Relaxed structures from a DFT study of interstitial H near the interface of Si3N4 on the polar faces of Al0.25Ga0.75N

They can include metastable forms and reference structures, such as a clean host or a free molecule. Learned potentials proposed many of the starting structures, and made any amorphous part.

A periodic cell (Al40Ga110H43N292Si100, charge +1), relaxed in HSE06:
585
Lattice="11.0371 11.4701 0 -11.9201 11.4701 0 -0.3003 -0.2072 23.7841" pbc="T T T"
H -4.184 10.318 0.02
H 7.296 10.314 0.022
N 0.04 6.633 0.531
N -1.722 12.673 0.474
N 9.757 12.671 0.471
N -0.403 18.103 0.535
N -2.305 4.41 0.676
N -2.747 15.881 0.679
N 0.751 3.523 0.834
N 2.124 8.902 0.846
N -0.915 9.683 0.827
N -7.174 11.077 0.77
N 4.305 11.077 0.77
N -4.929 13.452 0.803
N 6.55 13.451 0.801
N -8.089 14.186 0.831
N 3.39 14.186 0.831
N 0.309 14.994 0.837
N -5.831 16.498 0.765
N 5.648 16.498 0.763
N 1.681 20.371 0.849
N -1.357 21.152 0.831
N -3.173 7.374 0.918
N -6.235 8.043 0.915
N 5.245 8.043 0.917
N -3.614 18.844 0.923
N 3.1 5.808 0.964
N -4.008 10.422 1.007
N 7.472 10.421 1.009
N -10.284 11.887 0.96
N 1.195 11.888 0.959
N 2.657 17.278 0.966
Ga -3.177 13.969 1.244
Ga 8.302 13.97 1.242
Ga -1.338 7.859 1.332
Al -2.227 10.97 1.318
Al 9.252 10.971 1.32
Ga -1.78 19.33 1.337
Al 0.405 1.68 1.355
Ga -0.527 4.874 1.391
Ga -3.645 5.575 1.44
Ga 1.788 7.052 1.373
Al 0.839 10.191 1.423
Ga -5.382 11.745 1.422
Ga 6.097 11.745 1.422
Ga -8.557 12.365 1.435
Ga 2.922 12.365 1.435
Al -0.036 13.15 1.357
Ga -6.233 14.662 1.398
Ga 5.246 14.663 1.396
Ga -0.969 16.343 1.396
Ga -4.087 17.045 1.444
Ga 1.346 18.523 1.376
Al 0.397 21.661 1.426
Ga 2.579 4.096 1.456
Al 4.764 6.27 1.455
Ga -4.49 8.632 1.544
Ga 6.988 8.632 1.548
Ga -7.577 9.331 1.496
Ga 3.901 9.33 1.496
Ga 2.137 15.565 1.458
Al 4.322 17.74 1.454
N -2.251 10.939 3.236
N 9.228 10.938 3.238
N 0.357 1.758 3.272
N -2.686 2.517 3.251
N -0.515 4.848 3.305
N -1.376 7.842 3.292
N 0.861 10.077 3.33
N -0.084 13.228 3.273
N -3.128 13.988 3.254
N -0.956 16.319 3.31
N -1.818 19.312 3.299
N 0.419 21.547 3.334
N 2.575 4.055 3.404
N -3.652 5.549 3.364
N -6.652 6.33 3.375
N 4.827 6.33 3.376
N 1.732 7.114 3.371
N -7.581 9.323 3.422
N 3.898 9.322 3.421
N -5.393 11.676 3.371
N 6.086 11.676 3.371
N -8.426 12.426 3.383
N 3.053 12.426 3.382
N -6.259 14.793 3.357
N 5.22 14.793 3.356
N 2.133 15.525 3.405
N -4.094 17.019 3.369
N 1.29 18.584 3.374
N -4.53 8.615 3.452
N 6.95 8.614 3.457
Ga -1.381 1.245 3.939
Ga -2.275 4.289 3.947
Al 3.041 5.83 3.916
Ga -0.932 9.648 3.929
Ga -10.233 11.919 3.913
Ga 1.246 11.918 3.913
Ga -1.822 12.713 3.94
Ga -4.922 13.484 3.925
Ga 6.557 13.485 3.923
Al 2.601 17.3 3.917
Ga -1.374 21.119 3.932
Ga 0.803 3.523 3.961
Ga -0.033 6.609 3.99
Ga -3.147 7.343 3.975
Al -6.262 8.08 4.013
Al 5.215 8.08 4.015
Al 2.139 8.854 3.996
Ga -4.025 10.436 3.968
Ga 7.453 10.437 3.969
Ga -7.133 11.145 4.033
Ga 4.345 11.144 4.033
Ga -8.017 14.227 3.986
Ga 3.463 14.226 3.986
Ga 0.362 14.991 3.963
Ga -2.717 15.758 3.95
Al -5.832 16.527 3.975
Al 5.648 16.527 3.972
Ga -0.475 18.079 3.994
Ga -3.589 18.812 3.98
Al 1.698 20.325 3.997
N 3 5.843 5.847
N 2.559 17.313 5.847
N -1.381 1.228 5.894
N 0.775 3.545 5.918
N -2.226 4.301 5.898
N -5.37 5.043 5.858
N -0.031 6.559 5.941
N -3.142 7.361 5.912
N -6.285 8.13 5.893
N 5.193 8.129 5.896
N -9.313 8.853 5.901
N 2.165 8.852 5.899
N -0.942 9.651 5.881
N -4.055 10.456 5.921
N 7.423 10.455 5.924
N -10.225 11.932 5.891
N 1.254 11.931 5.889
N -1.822 12.697 5.894
N -4.931 13.429 5.9
N 6.547 13.429 5.899
N -8.024 14.222 5.93
N 3.455 14.22 5.929
N 0.334 15.014 5.921
N -2.668 15.77 5.904
N -5.812 16.513 5.862
N -0.473 18.029 5.948
N -3.584 18.831 5.921
N -1.384 21.121 5.888
N -7.109 11.13 5.986
N 4.369 11.13 5.986
Ga -2.717 2.501 6.507
Ga 2.569 4.053 6.517
Al -0.495 4.803 6.519
Ga -3.604 5.559 6.493
Ga -6.702 6.32 6.51
Ga 4.773 6.32 6.512
Al 1.722 7.094 6.487
Ga -1.365 7.873 6.53
Ga -4.5 8.644 6.501
Ga 6.975 8.645 6.502
Al -7.581 9.365 6.52
Al 3.894 9.365 6.521
Ga -10.645 10.148 6.542
Ga 0.832 10.146 6.543
Ga -2.267 10.916 6.54
Ga 9.21 10.92 6.54
Al -5.371 11.683 6.528
Al 6.106 11.685 6.528
Ga -3.158 13.967 6.509
Ga -6.251 14.728 6.529
Ga 5.228 14.729 6.528
Ga 2.13 15.521 6.516
Al -0.936 16.27 6.521
Ga -4.047 17.027 6.496
Al 1.284 18.564 6.487
Ga -1.806 19.344 6.533
Ga 0.386 1.74 6.551
Ga -8.465 12.436 6.558
Ga 3.012 12.434 6.559
Ga -0.055 13.206 6.552
N -0.486 4.79 8.417
N -3.651 5.555 8.43
N 1.727 7.095 8.379
N -4.531 8.627 8.447
N -7.555 9.329 8.413
N 3.923 9.329 8.414
N -5.382 11.687 8.435
N 6.095 11.687 8.434
N -0.927 16.259 8.423
N -4.092 17.023 8.438
N 1.287 18.565 8.382
N 0.418 1.702 8.525
N -2.722 2.504 8.451
N 2.612 4.008 8.481
N -6.65 6.315 8.472
N 4.827 6.314 8.475
N -1.372 7.91 8.473
N 6.946 8.626 8.453
N -10.632 10.191 8.523
N 0.847 10.19 8.518
N -2.266 10.914 8.494
N 9.211 10.917 8.498
N -8.495 12.472 8.523
N 2.982 12.471 8.524
N -0.023 13.169 8.526
N -3.162 13.971 8.455
N -6.287 14.753 8.491
N 5.191 14.755 8.489
N 2.172 15.477 8.479
N -1.813 19.381 8.487
Ga -2.279 4.314 9.023
Al -5.369 5.033 9.047
Ga -0.038 6.603 9.022
Ga -3.164 7.36 9.012
Al -6.252 8.089 9.024
Al 5.219 8.088 9.024
Ga -2.72 15.775 9.02
Al -5.817 16.501 9.046
Ga -0.473 18.068 9.012
Ga -3.612 18.829 9.005
Ga -1.39 1.244 9.099
Ga 0.844 3.518 9.126
Ga 3.02 5.815 9.087
Ga -9.319 8.858 9.101
Ga 2.152 8.856 9.105
Ga -4.051 10.408 9.081
Ga 7.423 10.412 9.079
Ga -7.165 11.135 9.059
Ga 4.31 11.134 9.059
Ga -1.83 12.703 9.104
Ga -4.939 13.467 9.088
Ga 6.539 13.471 9.086
Al -8.022 14.229 9.098
Al 3.459 14.227 9.097
Ga 0.408 14.98 9.121
Ga 2.587 17.282 9.083
Ga -0.918 9.692 9.185
Al -10.2 11.929 9.158
Al 1.278 11.921 9.163
Ga -1.359 21.174 9.176
N -2.282 4.316 10.948
N -5.349 5.001 10.943
N -0.017 6.641 10.947
N -3.135 7.381 10.922
N -6.265 8.084 10.913
N 5.212 8.083 10.917
N -5.79 16.469 10.946
N -3.575 18.85 10.93
N -1.41 1.301 11.045
N 2.966 5.842 11.037
N -4.048 10.411 11.046
N 7.427 10.41 11.048
N -7.213 11.048 11.001
N 4.265 11.046 11.002
N -1.85 12.764 11.05
N -8.017 14.236 11
N 3.462 14.234 10.999
N -2.721 15.782 10.952
N 2.525 17.31 11.034
N -0.457 18.109 10.954
N 0.82 3.497 11.126
N -9.299 8.805 11.076
N 2.177 8.805 11.075
N -10.233 11.924 11.083
N 1.248 11.921 11.09
N 6.596 13.45 11.059
N -4.88 13.45 11.063
N 0.383 14.965 11.124
N -0.921 9.754 11.207
N -1.367 21.223 11.233
Ga -0.511 4.866 11.523
Ga -0.945 16.321 11.504
Ga -1.817 19.365 11.515
Al 0.353 1.712 11.642
Al -2.695 2.586 11.57
Ga -3.616 5.621 11.579
Ga -6.691 6.272 11.554
Ga 4.78 6.269 11.556
Ga -1.38 7.898 11.601
Ga -4.493 8.594 11.561
Ga 6.974 8.599 11.554
Al -7.545 9.266 11.593
Al 3.922 9.265 11.595
Ga -5.454 11.635 11.591
Ga 6.018 11.642 11.59
Al -0.085 13.174 11.642
Al -3.133 14.042 11.572
Ga -6.253 14.694 11.627
Ga 5.229 14.701 11.624
Ga -4.059 17.079 11.556
Al 1.667 7.072 11.674
Ga -2.346 11.023 11.747
Ga 9.117 11.049 11.74
Ga -8.442 12.439 11.698
Ga 3.036 12.436 11.7
Al 1.241 18.541 11.665
Ga 2.603 4.058 11.78
Ga -10.52 10.129 11.849
Ga 2.169 15.524 11.777
Ga 0.941 10.115 11.863
H 0.235 1.496 13.219
H -0.206 12.987 13.222
H -8.223 12.584 13.283
H 3.286 12.6 13.287
N -2.541 2.952 13.375
N -4.502 8.279 13.45
N 6.963 8.273 13.449
N -5.828 11.49 13.425
N 5.649 11.497 13.424
N -2.972 14.418 13.382
N -1.12 16.682 13.444
N -0.684 5.199 13.452
N -3.404 5.77 13.495
N -6.475 6.107 13.453
N 5.021 6.098 13.456
N 1.386 7.157 13.547
N -1.492 7.813 13.493
N -3.792 17.255 13.475
N -1.914 19.307 13.517
N -7.42 8.694 13.552
N 4.047 8.688 13.553
N 0.966 18.62 13.551
N 2.948 4.282 13.657
N -6.352 14.606 13.731
N 5.123 14.614 13.728
N 2.503 15.755 13.656
N -9.927 9.812 13.813
N 1.568 9.835 13.814
N -2.9 11.475 13.806
N 8.567 11.485 13.802
H -0.02 4.534 13.875
Si -2.327 4.569 13.927
H -7.206 9.628 13.937
H 4.253 9.621 13.943
H -5.382 14.853 13.95
H 6.093 14.865 13.945
Si -2.756 16.025 13.931
H -0.457 16.003 13.872
H -1.712 20.251 13.856
Si -3.086 7.412 14.006
Si -5.988 7.614 14.041
Si 5.462 7.616 14.044
Si -3.603 18.855 14.036
Si -0.221 6.84 14.114
Si -7.374 16.118 14.217
Si 4.105 16.126 14.213
Si -0.583 18.236 14.152
H 0.451 2.647 14.301
Si 2.37 8.348 14.315
H 0.005 14.122 14.299
Si 1.96 19.822 14.319
H -2.16 10.981 14.355
H 9.309 11.022 14.368
Si 5.149 12.828 14.448
Si -4.524 11.191 14.487
Si 6.945 11.213 14.492
Si -6.312 12.82 14.456
Si -3.076 13.19 14.565
Si 8.387 13.215 14.565
N 0.555 3.385 15.006
N 0.104 14.878 14.988
Si 2.171 3.908 15.124
Si -10.562 10.604 15.117
Si 0.893 10.608 15.11
N -4.656 12.862 15.144
N 6.81 12.873 15.148
Si 1.732 15.374 15.121
N -10.393 12.272 15.379
N 1.077 12.281 15.38
N -0.809 10.651 15.533
N -1.239 22.099 15.513
N -2.276 4.308 15.592
N -2.708 15.796 15.594
N -3.019 7.857 15.713
N -8.552 14.217 15.704
N 2.922 14.214 15.704
N -3.453 19.346 15.705
N -1.379 1.833 15.754
N -5.792 7.657 15.752
N 5.687 7.661 15.752
N -4.894 10.183 15.788
N 6.584 10.191 15.785
N -7.262 11.946 15.769
N 4.211 11.947 15.768
N -1.818 13.311 15.765
N -0.392 6.788 15.865
N -7.222 16.31 15.947
N 4.25 16.309 15.945
N -0.831 18.254 15.872
Si -0.861 3.456 16.022
N -8.671 8.047 16.005
N 2.805 8.049 16.004
Si -1.301 14.926 16.026
Si -0.101 0.802 16.123
Si -0.543 12.274 16.141
Si -8.895 12.658 16.145
Si 2.575 12.654 16.145
H -2.446 5.092 16.206
H -2.876 16.575 16.213
N 1.495 16.726 16.249
N 1.94 5.255 16.251
Si -4.446 8.593 16.291
Si 7.021 8.608 16.296
Si -1.678 7.581 16.748
Si -7.104 7.932 16.748
Si 4.366 7.933 16.749
N -10.193 10.018 16.75
N 1.282 10.026 16.746
Si -6.21 10.871 16.779
Si 5.26 10.877 16.779
Si -7.39 14.82 16.843
Si 4.083 14.818 16.841
Si -2.12 19.05 16.765
H -5.509 13.531 16.929
H 5.965 13.534 16.927
Si 0.485 5.751 17.005
Si 0.05 17.207 17.026
Si 3.432 5.399 17.055
Si 2.992 16.87 17.054
Si -0.806 21.665 17.149
Si -0.369 10.197 17.152
Si 2.504 9.165 17.447
N -7.239 9.579 17.376
N 4.239 9.58 17.375
N -0.414 4.213 17.463
Si -8.967 9.161 17.453
N -0.855 15.681 17.469
N -6.237 13.834 17.579
N 5.237 13.834 17.579
H -4.671 6.053 17.696
H -5.111 17.521 17.695
N -0.155 0.309 17.843
N -1.183 8.914 17.789
N -9.336 12.834 17.785
N 2.14 12.834 17.788
N -1.626 20.384 17.785
N -2.08 6.43 17.942
N -0.591 11.784 17.861
N -2.525 17.896 17.942
N 4.05 6.707 17.95
N -4.404 8.773 18.005
N 7.081 8.774 18.005
N -5.082 11.596 18.033
N 6.394 11.598 18.031
N 3.603 18.178 17.951
N 3.491 4.011 18.059
N 3.043 15.481 18.056
H -9.884 12.094 18.196
H 1.584 12.097 18.193
N 0.6 6.748 18.437
N 0.155 18.219 18.441
H 8.299 13.616 18.523
H -3.19 13.614 18.553
Si -3.551 5.995 18.651
Si -4.117 10.365 18.732
Si 7.36 10.37 18.732
Si -3.997 17.462 18.656
Si -9.248 14.206 18.797
Si 2.229 14.205 18.799
Si -1.42 3.894 18.903
Si -1.862 15.358 18.914
N -1.828 2.211 18.967
Si -6.025 12.755 19.012
Si 5.452 12.758 19.012
N -2.271 13.679 18.978
N -3.125 4.431 19.198
Si -0.913 6.515 19.227
N -9.374 8.846 19.184
N 2.105 8.849 19.182
N -3.566 15.901 19.204
Si -1.356 17.983 19.235
Si -1.117 0.688 19.27
N 8.974 10.676 19.346
Si -1.559 12.153 19.28
N -2.507 10.674 19.353
Si -1.376 9.298 19.488
Si -1.819 20.771 19.49
Si -4.98 8.127 19.569
Si 6.497 8.13 19.571
Si 4.269 6.282 19.672
Si 3.829 17.752 19.673
N 1.303 3.034 19.826
Si 1.599 7.268 19.785
N -6.945 11.406 19.809
N 4.534 11.408 19.809
N 0.859 14.504 19.829
Si 1.158 18.738 19.792
N -0.548 4.98 19.929
N -0.989 16.449 19.932
N -8.1 13.763 19.971
N 3.378 13.765 19.972
N -6.499 16.379 20.027
N 4.977 16.379 20.025
N 2.561 5.865 20.123
N -3.984 6.863 20.1
N -6.588 7.928 20.118
N 4.891 7.93 20.118
N 2.117 17.334 20.125
N -4.426 18.335 20.1
N -1.586 7.775 20.169
N -4.843 9.756 20.17
N 6.637 9.758 20.169
N -5.524 13.957 20.226
N 5.954 13.959 20.225
N -2.031 19.247 20.166
Si -4.376 4.059 20.295
Si -4.818 15.526 20.3
N -0.03 9.892 20.436
Si -9.762 10.067 20.424
Si 1.715 10.066 20.422
N -9.785 11.792 20.355
N 1.693 11.793 20.358
N -0.472 21.364 20.432
Si 1.124 4.662 20.468
Si 0.685 16.13 20.474
Si -7.028 14.84 20.613
Si 4.451 14.841 20.613
Si -6.697 9.743 20.652
Si 4.778 9.745 20.652
Si -8.151 12.203 20.654
Si 3.327 12.204 20.654
Si 1.126 1.603 20.905
Si 0.684 13.071 20.909
H -0.829 22.179 20.945
N -0.492 0.937 20.991
H -0.388 10.702 20.955
N -0.934 12.406 21
Si -2.79 7.374 21.32
H 0.146 8.222 21.346
Si -3.233 18.846 21.322
H -0.298 19.694 21.348
N 0.693 7.363 21.396
N 0.247 18.834 21.397
N -8.342 9.891 21.517
N 3.137 9.893 21.516
Si -4.219 10.091 21.769
Si 7.258 10.094 21.769
N -4.135 4.326 22.033
N -3.548 11.746 22.021
N 7.931 11.747 22.017
N -4.576 15.796 22.036
N 0.771 4.829 22.181
N -1.936 6.029 22.211
N -3.283 8.741 22.175
N 8.196 8.745 22.174
N 0.328 16.301 22.185
N -2.379 17.501 22.212
N -5.951 10.15 22.253
N 5.528 10.151 22.252
H -4.353 12.294 22.338
H 7.125 12.299 22.328
N -7.856 12.412 22.33
N 3.623 12.413 22.331
N -7.416 15.114 22.267
N 4.062 15.115 22.267
Si -1.669 1.255 22.376
N 1.664 2.296 22.394
N -1.372 3.033 22.38
H -6.02 6.14 22.392
H 5.456 6.139 22.394
Si -2.112 12.724 22.38
N 1.223 13.769 22.396
N -1.815 14.505 22.383
Si -0.17 6.239 22.492
Si -0.613 17.71 22.497
Si -2.524 4.405 22.687
Si -2.965 15.876 22.691
Si -7.429 10.83 22.805
Si 4.049 10.831 22.805
Si -6.162 16.22 22.794
Si 5.318 16.221 22.793
Si 0.366 3.349 22.895
Si -8.502 13.883 22.895
Si 2.977 13.884 22.896
Si -0.077 14.82 22.898
H 1.892 8.683 23.61
H -1.262 9.459 23.589
H 1.449 20.154 23.613
H -1.703 20.928 23.593
H -3.527 7.331 23.693
H -6.505 7.887 23.68
H 4.977 7.887 23.682
H -3.968 18.799 23.698
